Relaxed crystal structures

Hf3Se2 (P-3m1), relaxed in r2SCAN:
{"group": "P-3m1", "cell": {"a": 3.475, "c": 11.61}, "sites": [["Hf", "1a", 0, 0, 0], ["Hf", "2d", "1/3", "2/3", 0.2158], ["Se", "2d", "1/3", "2/3", 0.641]]}
